Relaxed structures from a DFT study of interstitial H near the interface of SiO2 on Si(001) under 1.5% biaxial compression

They can include metastable forms and reference structures, such as a clean host or a free molecule. Learned potentials proposed many of the starting structures, and made any amorphous part.

A periodic cell (H13O138Si266, charge -1), relaxed in HSE06:
417
Lattice="10.7253 10.7253 0 -10.7253 10.7253 0 0.5164 0.1638 30.357" pbc="T T T"
O -7.941 8.059 0.159
O 2.782 8.057 0.164
O -2.531 2.66 0.257
O -2.529 13.387 0.261
Si 1.634 6.974 0.621
Si -6.828 9.173 0.635
Si 3.895 9.171 0.639
Si -6.361 14.762 0.623
Si 4.363 14.764 0.621
Si 1.638 17.703 0.621
Si 1.27 1.284 0.721
Si 1.272 12.008 0.735
Si -1.42 3.722 0.84
Si -3.386 7.246 0.809
Si -1.718 8.955 0.79
Si -3.575 12.239 0.798
Si 7.148 12.239 0.798
Si -1.418 14.45 0.841
Si -3.384 17.973 0.812
Si -1.715 19.683 0.79
Si 2.791 5.31 1.866
Si 2.794 16.039 1.866
Si -2.514 5.426 2.016
Si -5.227 8.082 1.987
Si 0.101 8.075 2.007
Si 5.498 8.08 1.99
Si -7.929 10.76 1.982
Si 2.798 10.757 1.991
Si -2.513 16.153 2.019
Si 0.103 18.802 2.007
Si -5.129 13.439 2.082
Si 5.595 13.441 2.081
Si 0.049 2.576 2.208
Si -2.536 10.672 2.152
Si 8.188 10.673 2.153
Si 0.052 13.31 2.213
Si -6.563 6.647 3.299
Si 4.159 6.644 3.3
Si 1.482 4.019 3.361
Si -3.84 4.088 3.44
Si -1.143 6.682 3.428
Si -9.274 9.426 3.379
Si 1.449 9.421 3.383
Si -6.559 12.084 3.367
Si 4.169 12.084 3.37
Si -3.84 14.813 3.44
Si 1.485 14.75 3.364
Si -1.141 17.41 3.429
Si -3.983 9.414 3.464
Si 6.742 9.414 3.466
Si -1.226 11.972 3.57
Si 9.498 11.972 3.572
Si -7.905 8.025 4.684
Si 2.818 8.021 4.688
Si -2.553 2.693 4.821
Si 0.177 5.343 4.795
Si -5.242 5.382 4.775
Si -2.56 8.037 4.752
Si -5.275 10.764 4.824
Si 5.453 10.765 4.827
Si -7.903 13.415 4.752
Si -2.554 13.416 4.819
Si 2.823 13.417 4.753
Si -5.243 16.105 4.776
Si 0.18 16.073 4.798
Si -2.559 18.763 4.753
Si -10.563 10.677 4.871
Si 0.16 10.676 4.872
Si 1.509 6.708 6.134
Si -6.608 9.363 6.129
Si 4.117 9.365 6.128
Si -6.569 14.751 6.144
Si 4.16 14.754 6.143
Si 1.515 17.441 6.133
Si -1.178 4.008 6.167
Si -3.891 6.712 6.152
Si -1.228 9.346 6.178
Si -9.233 12.074 6.164
Si -3.909 12.091 6.182
Si 1.493 12.074 6.161
Si 6.82 12.093 6.184
Si -1.178 14.733 6.161
Si -3.892 17.437 6.15
Si -1.225 20.073 6.178
Si -2.541 5.353 7.512
Si 2.831 5.371 7.529
Si 0.139 8.016 7.519
Si -5.241 8.057 7.519
Si 5.482 8.056 7.517
Si -7.92 10.709 7.525
Si -2.554 10.728 7.531
Si 2.805 10.711 7.523
Si 8.176 10.731 7.533
Si -5.239 13.426 7.541
Si 0.144 13.394 7.543
Si 5.489 13.431 7.542
Si -2.541 16.074 7.506
Si 2.838 16.105 7.526
Si 0.142 18.743 7.521
Si 0.146 2.669 7.55
Si 1.492 4.017 8.898
Si -1.192 6.674 8.887
Si 4.164 6.713 8.918
Si -3.91 9.399 8.899
Si 1.458 9.373 8.895
Si 6.817 9.401 8.893
Si -6.581 12.066 8.877
Si -1.211 12.058 8.92
Si 4.145 12.071 8.873
Si 9.516 12.061 8.927
Si 1.493 14.75 8.88
Si -3.875 14.751 8.905
Si 6.854 14.752 8.911
Si -1.192 17.397 8.88
Si 4.175 17.436 8.925
Si 1.458 20.101 8.902
Si -2.553 8.024 10.222
Si -2.56 18.738 10.212
Si 0.15 5.342 10.268
Si 2.803 8.055 10.287
Si 0.132 10.708 10.282
Si -5.25 10.762 10.264
Si 5.475 10.761 10.255
Si -7.892 13.402 10.272
Si -2.553 13.405 10.3
Si 2.829 13.417 10.254
Si 8.173 13.409 10.31
Si -5.206 16.089 10.279
Si 0.148 16.061 10.257
Si 5.534 16.094 10.297
Si 2.808 18.778 10.288
Si 0.132 21.434 10.293
Si -1.238 9.343 11.608
Si 9.473 9.338 11.597
Si -6.584 9.436 11.642
Si 4.142 9.441 11.631
Si -9.227 12.061 11.642
Si 1.502 12.067 11.612
Si -6.543 14.741 11.646
Si 4.184 14.737 11.644
Si -3.868 17.435 11.645
Si 1.488 17.383 11.64
Si -1.18 4.023 11.665
Si -3.833 6.705 11.667
Si 1.486 6.665 11.651
Si -3.945 12.096 11.674
Si 6.776 12.094 11.671
Si -1.182 14.744 11.655
Si 8.082 10.646 12.94
Si -2.622 10.667 12.947
Si 0.174 2.674 13.01
Si 2.893 5.369 13.027
Si 0.092 7.992 12.972
Si -5.206 8.095 12.953
Si 5.483 8.076 12.953
Si 2.818 10.775 13.04
Si 0.174 13.383 12.988
Si -2.524 16.086 13.028
Si 2.88 16.081 13.027
Si 0.065 18.683 12.951
Si -2.48 5.374 13.075
Si -7.905 10.758 13.072
Si 5.467 13.446 13.119
Si -5.246 13.454 13.117
Si 1.507 9.277 14.248
Si -1.251 11.999 14.221
Si 9.448 11.995 14.193
Si 1.411 20.02 14.25
Si 4.235 17.506 14.347
Si 1.557 4.005 14.377
Si 4.16 6.832 14.374
Si -3.918 9.369 14.421
Si 6.758 9.366 14.409
Si 1.554 14.699 14.37
Si -1.143 6.692 14.507
Si -6.578 12.099 14.526
Si 4.137 12.077 14.523
Si -3.858 14.827 14.468
Si 6.858 14.822 14.454
Si -1.22 17.412 14.455
Si 0.062 10.559 15.51
Si 10.718 10.579 15.54
Si 8.16 13.281 15.629
Si 2.521 7.812 15.713
Si -2.478 13.353 15.671
Si 0.216 16.043 15.709
Si 2.785 18.79 15.653
Si 0.271 5.31 15.796
Si -5.018 5.675 15.808
Si 5.695 5.703 15.767
Si -2.562 8.044 15.821
Si 8.115 8.043 15.803
Si -5.211 10.731 15.85
Si 3 2.921 15.899
Si 5.401 10.634 15.87
Si 3.005 13.619 15.916
O -9.659 11.562 16.288
O 1.074 11.609 16.261
Si -0.863 3.553 16.818
Si -0.775 14.338 16.914
Si 4.23 4.53 17.005
Si 3.768 9.315 16.982
Si 4.171 15.27 17.017
Si 1.768 17.203 17.017
Si -6.795 9.498 17.066
Si -1.383 9.579 17.059
Si 9.251 9.594 17.059
Si -3.534 11.842 17.108
Si 7.067 11.805 17.074
Si 0.765 1.996 17.384
O 2.277 2.605 17.391
Si 0.806 12.714 17.408
O 2.321 13.304 17.433
Si -3.909 7.02 17.457
Si 6.786 7.016 17.453
O -2.442 10.721 17.58
O 8.189 10.724 17.591
O 2.979 16.256 17.564
O 3.129 5.54 17.667
H 2.932 10.302 17.724
Si 1.509 5.689 17.755
H -7.71 10.439 17.762
H -1.296 3.95 18.167
O -5.686 14.571 18.234
H -1.182 14.746 18.265
O 4.939 14.699 18.329
O 1.091 17.852 18.342
O -0.817 8.863 18.422
O 6.613 12.666 18.387
O -0.882 19.598 18.407
O 1.141 7.09 18.507
Si 5.184 8.382 18.549
O -3.978 12.616 18.474
Si -5.455 8.41 18.593
O 0.266 1.262 18.736
H 1.061 4.621 18.686
O 0.261 11.957 18.732
Si -4.452 14.028 19.089
Si 6.203 14.059 19.081
Si -0.236 18.297 19.122
O -3.267 4.36 19.153
O -1.278 6.33 19.172
Si -0.223 7.571 19.195
O -3.223 15.082 19.155
O -1.275 17.053 19.152
Si -2.848 5.923 19.341
Si -2.848 16.657 19.335
O 5.759 9.694 19.394
O -4.861 9.692 19.46
O -6.066 7.401 19.748
O 4.669 7.361 19.748
Si -0.018 1.263 20.314
Si -0.024 11.987 20.314
O -4.989 13.817 20.583
O 5.725 13.787 20.584
O 0.209 18.73 20.615
O 0.148 8.014 20.703
O -1.601 11.932 20.722
O 9.129 11.921 20.712
O 0.591 2.618 20.903
O -3.12 6.251 20.927
Si -5.223 10.278 20.929
Si 5.474 10.258 20.884
O -10.051 10.647 20.909
O 0.665 10.658 20.938
O 0.59 13.358 20.864
O -3.11 16.977 20.926
O -6.232 11.535 20.956
O 4.467 11.514 20.968
O 3.165 3.023 21.262
Si 4.466 7.531 21.344
O 3.157 13.738 21.269
Si -6.267 7.553 21.351
Si -6.121 13.074 21.446
Si 4.591 13.051 21.45
O 6.859 10.755 21.525
Si 0.036 20.032 21.547
Si 0.023 9.335 21.61
O -3.867 10.791 21.615
O 2.947 7.146 21.727
O 4.799 9.063 21.744
O 2.944 17.881 21.729
Si 1.683 3.319 21.84
O 1.429 4.929 21.77
O -5.936 9.085 21.759
O 9.167 9.527 21.754
O -1.564 9.569 21.836
Si 8.414 10.956 21.805
Si 1.671 14.047 21.825
O 1.434 15.66 21.752
Si -2.306 11.001 21.852
O -5.303 6.59 22.206
O 5.429 6.573 22.211
Si -3.804 6.027 22.378
Si -3.791 16.753 22.378
Si 2.239 6.022 22.633
Si 2.242 16.744 22.627
O -3.835 4.474 22.842
O -3.81 15.2 22.856
O 0.759 9.129 23.02
O -5.611 13.218 22.981
O 5.107 13.197 22.982
O 0.747 19.816 22.968
O 1.455 2.705 23.315
O -2.112 11.65 23.313
O 8.59 11.566 23.285
O 1.413 13.436 23.296
O 3.374 5.184 23.419
O 3.378 15.902 23.409
O -3.087 6.857 23.573
O -3.072 17.589 23.57
O 1.32 6.694 23.767
Si -4.613 14.176 23.824
Si 6.108 14.161 23.812
O 1.32 17.407 23.766
H 1.901 3.09 24.072
H 1.859 13.809 24.059
Si 0.649 8.081 24.232
Si 0.654 18.804 24.21
O -0.875 7.767 24.573
O -0.863 18.499 24.588
Si 7.967 11.869 24.732
O -3.629 13.247 24.695
O 7.12 13.236 24.654
Si -2.763 11.891 24.76
Si 3.841 5.034 24.942
Si -2.279 7.117 24.946
O -5.452 15.036 24.908
O 5.268 15.008 24.906
Si 3.844 15.748 24.934
Si -2.271 17.848 24.947
O -3.689 10.626 25.201
O 7.029 10.629 25.212
O 1.357 8.704 25.518
O 1.386 19.463 25.465
O 2.706 4.087 25.613
O 2.698 14.816 25.608
O 3.966 17.181 25.645
O -2.086 5.716 25.748
O 3.947 6.465 25.661
O -1.552 12.095 25.805
O 9.192 12.092 25.761
O -2.081 16.447 25.752
O -2.987 8.178 25.943
O 7.741 8.181 25.943
O -5.469 8.748 26.065
O 5.257 8.745 26.067
Si -3.993 9.407 26.224
Si 6.731 9.406 26.229
H 2.838 10.568 26.343
H -7.875 10.574 26.367
O 0.733 2.603 26.482
O 0.729 13.331 26.483
Si -6.327 7.549 26.75
Si 4.396 7.555 26.763
Si -8.638 9.387 26.76
Si 2.085 9.389 26.778
Si -0.77 2.169 26.924
Si 2.008 3.476 26.93
Si -0.769 12.905 26.949
Si 2.005 14.205 26.928
O -1.568 3.542 27.245
Si -1.892 5.13 27.243
Si -1.889 15.867 27.25
O -1.561 14.281 27.265
O 3.091 8.262 27.393
O 3.081 18.971 27.369
O -3.864 9.999 27.732
O 6.858 9.995 27.739
O -7.652 13.246 27.669
O 3.071 13.249 27.665
O -5.52 14.821 27.732
O 5.204 14.819 27.73
O 0.972 20.532 27.849
O 1.629 4.69 27.914
O -5.477 6.762 27.886
O 5.247 6.764 27.893
O 0.99 9.831 27.876
O 1.626 15.419 27.911
O -0.675 5.943 27.963
O -0.674 16.682 27.969
O -3.245 5.361 28.08
O -5.379 12.132 28.054
O 5.341 12.129 28.058
O -3.245 16.097 28.083
O -0.634 11.908 28.219
O 10.079 11.889 28.189
Si -6.206 13.481 28.339
Si 4.515 13.481 28.339
Si -4.81 16.115 28.421
Si 5.914 16.113 28.417
Si -4.629 10.916 28.822
Si 6.092 10.914 28.826
Si 0.571 5.44 28.871
Si 0.067 10.625 28.927
Si 10.792 10.617 28.905
Si 0.572 16.171 28.872
O 1.352 6.624 29.633
O -1.003 9.591 29.568
O 9.727 9.593 29.569
O -5.693 10.004 29.63
O 5.028 10.004 29.635
O 1.358 17.351 29.634
H -3.143 7.166 29.734
H -3.141 17.893 29.737
O -3.594 11.592 29.847
O -0.008 4.382 29.932
O 7.127 11.59 29.85
O -6.346 13.765 29.925
O 4.373 13.769 29.924
O -0.007 15.112 29.933
O -5.022 15.997 30.03
O 5.701 15.998 30.026
H 2.331 2.434 30.146
H 2.329 13.138 30.138
O -9.786 11.113 30.163
O 0.921 11.104 30.205
